Relaxed structures: I4/m Hf5Te4(100) on Fm-3m Cu(111)

2 cells of Hf5Te4(100) on 15 of Cu(111), with [001] along [10-1]; the film is strained by +2.5% and +0.3% in the plane and −1.5% along its normal. The learned potential PET-MAD placed the film on the substrate, for up to three pairs of terminations. DFT then relaxed up to 6 Å on each side of the interface, with the rest of the substrate held and the rest of the film rigid, and the same atoms of each slab alone.

The interface (90 Cu, 30 Hf and 24 Te atoms), relaxed in r2SCAN+rVV10:
144
Lattice="-7.5718 0 0 3.7859 -10.929 0 0 0 43.2" pbc="T T F"
Cu -2.523 -10.205 7.525
Cu 0.001 -10.205 7.525
Cu 2.524 -10.205 7.525
Cu -3.785 -8.019 7.525
Cu -1.261 -8.019 7.525
Cu 1.262 -8.019 7.525
Cu -5.047 -5.834 7.525
Cu -2.523 -5.834 7.525
Cu 0.001 -5.834 7.525
Cu -3.785 -3.648 7.525
Cu -1.261 -3.648 7.525
Cu 1.262 -3.648 7.525
Cu -5.047 -1.462 7.525
Cu -2.523 -1.462 7.525
Cu 0.001 -1.462 7.525
Cu -3.786 -9.477 9.553
Cu -1.262 -9.477 9.553
Cu 1.262 -9.477 9.553
Cu -2.524 -7.291 9.553
Cu 0 -7.291 9.553
Cu 2.524 -7.291 9.553
Cu -3.786 -5.106 9.553
Cu -1.262 -5.106 9.553
Cu 1.262 -5.106 9.553
Cu -5.048 -2.92 9.553
Cu -2.524 -2.92 9.553
Cu 0 -2.92 9.553
Cu -6.31 -0.734 9.553
Cu -3.786 -0.734 9.553
Cu -1.262 -0.734 9.553
Cu -3.781 -10.927 11.585
Cu -1.257 -10.927 11.585
Cu 1.267 -10.927 11.585
Cu -2.519 -8.741 11.585
Cu 0.005 -8.741 11.585
Cu 2.529 -8.741 11.585
Cu -3.781 -6.555 11.585
Cu -1.257 -6.555 11.585
Cu 1.267 -6.555 11.585
Cu -5.043 -4.369 11.585
Cu -2.519 -4.369 11.585
Cu 0.005 -4.369 11.585
Cu -6.305 -2.184 11.585
Cu -3.781 -2.184 11.585
Cu -1.257 -2.184 11.585
Cu -5.044 -5.861 13.612
Cu -2.519 -5.867 13.612
Cu 0.002 -5.867 13.611
Cu -3.776 -3.66 13.587
Cu -1.26 -3.658 13.593
Cu 1.258 -3.66 13.588
Cu -5.047 -1.46 13.624
Cu -2.525 -1.455 13.62
Cu 0.002 -1.455 13.62
Cu -2.524 -10.183 13.66
Cu 0.007 -10.183 13.662
Cu 2.527 -10.181 13.659
Cu -3.779 -8.004 13.706
Cu -1.258 -8.017 13.725
Cu 1.26 -8.003 13.706
Cu -3.78 -5.172 15.586
Cu -1.255 -5.164 15.6
Cu 1.263 -5.17 15.588
Cu -5.043 -2.997 15.605
Cu -2.505 -2.973 15.622
Cu -0.011 -2.972 15.619
Cu -6.297 -0.727 15.655
Cu -3.787 -0.728 15.658
Cu -1.256 -0.732 15.653
Cu -3.777 -9.458 15.753
Cu -1.254 -9.488 15.79
Cu 1.273 -9.46 15.755
Cu -5.042 -7.286 15.858
Cu -2.515 -7.291 15.868
Cu 0.005 -7.291 15.87
Cu -6.352 -2.194 17.534
Cu -3.75 -2.198 17.538
Cu -5.045 -4.749 17.61
Cu -2.589 -4.619 17.575
Cu 0.067 -4.609 17.581
Cu -1.263 -2.112 17.668
Cu -7.559 -0.015 17.767
Cu -2.538 -0.019 17.774
Cu -2.517 -8.841 17.888
Cu 0.003 -8.84 17.886
Cu 2.528 -8.846 17.872
Cu -5.045 -0.066 17.902
Cu -3.768 -6.756 18.116
Cu 1.255 -6.752 18.121
Cu -1.254 -6.7 18.053
Te -5.068 -3.134 19.493
Te -1.282 -3.755 19.562
Hf -2.917 -1.343 20.088
Hf 0.339 -1.337 20.081
Hf -3.468 -5.3 20.48
Hf 0.91 -5.303 20.479
Te -1.287 -10.818 21.497
Te 2.502 -10.608 21.712
Hf -5.077 -2.97 22.246
Hf -1.286 -2.914 22.233
Te -1.284 -6.085 22.464
Te -5.071 -6.133 22.683
Hf -6.93 -0.861 23.585
Hf -3.214 -0.861 23.581
Hf -3.129 -4.449 24.087
Hf 0.565 -4.445 24.089
Te -3.17 -8.993 24.393
Te 0.596 -8.993 24.393
Te -5.071 -2.409 25.174
Te -1.285 -2.409 25.174
Hf -5.07 -7.039 25.38
Hf -1.284 -7.039 25.38
Hf -1.284 -10.503 25.975
Hf 2.502 -10.503 25.975
Te -3.177 -5.392 26.832
Te 0.608 -5.392 26.832
Hf -3.177 -8.439 27.387
Hf 0.608 -8.439 27.387
Te -6.963 -0.557 27.943
Te -3.178 -0.557 27.943
Hf -5.071 -6.377 28.8
Hf -1.285 -6.377 28.8
Hf -1.284 -9.839 29.395
Hf 2.501 -9.839 29.395
Te -5.07 -3.541 29.601
Te -1.284 -3.541 29.601
Te -3.178 -7.884 30.405
Te 0.608 -7.884 30.405
Hf -6.961 -1.544 30.647
Hf -3.175 -1.544 30.647
Hf -3.176 -5.079 31.229
Hf 0.61 -5.079 31.229
Te -1.284 -10.779 32.135
Te 2.502 -10.779 32.135
Hf -5.072 -2.991 32.578
Hf -1.286 -2.991 32.578
Te -5.069 -6.015 33.274
Te -1.283 -6.015 33.274
Hf -6.963 -1.161 33.881
Hf -3.177 -1.161 33.881
Hf -3.178 -4.194 34.473
Hf 0.608 -4.194 34.473
Te -5.069 -2.393 35.712
Te -1.283 -2.393 35.712

The strained slab of I4/m Hf5Te4(100) alone (30 Hf and 24 Te atoms), relaxed in r2SCAN+rVV10:
54
Lattice="-7.5718 0 0 3.7859 -10.929 0 0 0 30.24" pbc="T T F"
Te -5.092 -3.551 6.832
Te -1.306 -3.552 6.832
Hf -3.197 -1.763 8.042
Hf 0.588 -1.764 8.042
Hf -3.202 -4.814 8.65
Hf 0.585 -4.814 8.65
Te -1.308 -10.866 9.261
Te 2.478 -10.865 9.261
Hf -5.09 -2.991 9.929
Hf -1.304 -2.991 9.929
Te -5.098 -6.114 10.381
Te -1.312 -6.114 10.38
Hf -6.984 -0.876 11.3
Hf -3.198 -0.876 11.3
Hf -3.201 -4.432 11.854
Hf 0.584 -4.432 11.854
Te -3.198 -9.011 12.108
Te 0.588 -9.011 12.108
Te -5.088 -2.417 12.907
Te -1.302 -2.417 12.907
Hf -5.088 -7.047 13.113
Hf -1.302 -7.047 13.113
Hf -1.302 -10.51 13.708
Hf 2.484 -10.51 13.708
Te -3.195 -5.4 14.565
Te 0.591 -5.4 14.565
Hf -3.195 -8.447 15.12
Hf 0.591 -8.447 15.12
Te -6.981 -0.565 15.676
Te -3.195 -0.565 15.676
Hf -5.088 -6.384 16.533
Hf -1.302 -6.384 16.533
Hf -1.302 -9.847 17.128
Hf 2.484 -9.847 17.128
Te -5.088 -3.549 17.333
Te -1.302 -3.549 17.333
Te -3.195 -7.892 18.138
Te 0.591 -7.892 18.138
Hf -6.979 -1.552 18.38
Hf -3.193 -1.552 18.38
Hf -3.194 -5.087 18.962
Hf 0.592 -5.087 18.962
Te -1.302 -10.787 19.868
Te 2.484 -10.787 19.868
Hf -5.09 -2.999 20.311
Hf -1.304 -2.999 20.311
Te -5.087 -6.023 21.007
Te -1.301 -6.023 21.007
Hf -6.981 -1.169 21.614
Hf -3.195 -1.169 21.614
Hf -3.196 -4.202 22.206
Hf 0.59 -4.202 22.206
Te -5.087 -2.401 23.445
Te -1.301 -2.401 23.445
